Relaxed surfaces of WP2O8 (C2/m)

Miller indices refer to the conventional cell with roughly a = 16.0 Å, b = 5.2 Å, c = 6.9 Å, beta = 102.1°. A slab's termination, or an adsorbate's site, needn't be the most stable one. Unless it was free, the lattice is the bulk crystal's, which may come from another functional.

A (100) slab (32 O, 8 P and 4 W atoms), relaxed in r2SCAN+rVV10 with the first 18 atoms held:
44
Lattice="5.1478 0 0 0 6.9012 0 0 0 30.1429" pbc="T T F"
P 0 5.452 12.615
P 0 1.529 12.676
O 0 0.043 13.167
O 1.225 2.151 13.356
O 3.923 2.151 13.356
O 1.211 4.852 13.389
O 3.937 4.852 13.389
W 2.574 3.531 13.576
O 2.574 0.058 14.882
O 2.574 3.498 15.261
W 2.574 0.025 16.567
O 1.225 1.404 16.787
O 3.923 1.404 16.787
O 1.211 5.605 16.754
O 3.937 5.605 16.754
O 0 3.512 16.976
P 0 2.027 17.467
P 0 5.005 17.528
O 0 1.729 7.366
W 0 1.7 9.048
O 1.36 0.374 9.246
O 3.787 0.374 9.246
O 1.345 3.086 9.274
O 3.802 3.086 9.274
O 2.574 5.188 9.475
P 2.574 3.699 9.957
P 2.574 6.683 10.022
O 0 1.682 11.202
O 0 5.28 11.164
O 2.574 3.542 11.431
O 2.574 6.857 11.472
O 2.574 0.014 18.712
O 2.574 3.6 18.67
O 0 1.874 18.941
O 0 5.177 18.978
P 2.574 3.774 20.121
P 2.574 6.758 20.186
O 2.574 5.269 20.668
O 1.345 0.47 20.868
O 3.802 0.47 20.868
O 1.36 3.182 20.897
O 3.787 3.182 20.897
W 0 1.856 21.095
O 0 1.826 22.777
